Relaxed crystal structures

Ta (I-43m), relaxed in r2SCAN:
{"group": "I-43m", "cell": {"a": 10.236}, "sites": [["Ta", "2a", 0, 0, 0], ["Ta", "8c", 0.3108, 0.3108, 0.3108], ["Ta", "24g", 0.3587, 0.3587, 0.0359], ["Ta", "24g", 0.0913, 0.0913, 0.2783]]}

Ta (Pmma), relaxed in r2SCAN:
{"group": "Pmma", "cell": {"a": 16.268, "b": 4.694, "c": 2.85}, "sites": [["Ta", "2a", 0, 0, 0], ["Ta", "4j", 0.0824, 0.5, 0.3411], ["Ta", "4i", 0.1645, 0, 0.6558], ["Ta", "2f", 0.25, 0.5, 0.0462]]}

Ta (Pnma), relaxed in r2SCAN:
{"group": "Pnma", "cell": {"a": 16.258, "b": 4.667, "c": 2.864}, "sites": [["Ta", "4c", 0.0417, 0.25, 0.1712], ["Ta", "4c", 0.1221, 0.75, 0.5113], ["Ta", "4c", 0.2089, 0.25, 0.8093]]}

Ta (P2/m), relaxed in r2SCAN:
{"group": "P2/m", "cell": {"a": 16.322, "b": 4.653, "c": 2.864, "beta": 89.62}, "sites": [["Ta", "1a", 0, 0, 0], ["Ta", "2n", 0.0831, 0.5, 0.3326], ["Ta", "2m", 0.1661, 0, 0.6727], ["Ta", "2n", 0.2465, 0.5, -0.0004], ["Ta", "2m", 0.3326, 0, 0.2974], ["Ta", "2n", 0.4163, 0.5, 0.8005], ["Ta", "1g", 0.5, 0, 0.5]]}

Ta (P2/m), relaxed in PBEsol:
{"group": "P2/m", "cell": {"a": 16.193, "b": 4.626, "c": 2.841, "beta": 89.35}, "sites": [["Ta", "1a", 0, 0, 0], ["Ta", "2n", 0.0832, 0.5, 0.3279], ["Ta", "2m", 0.1661, 0, 0.6644], ["Ta", "2n", 0.2465, 0.5, -0.014], ["Ta", "2m", 0.3328, 0, 0.2841], ["Ta", "2n", 0.417, 0.5, 0.8011], ["Ta", "1g", 0.5, 0, 0.5]]}
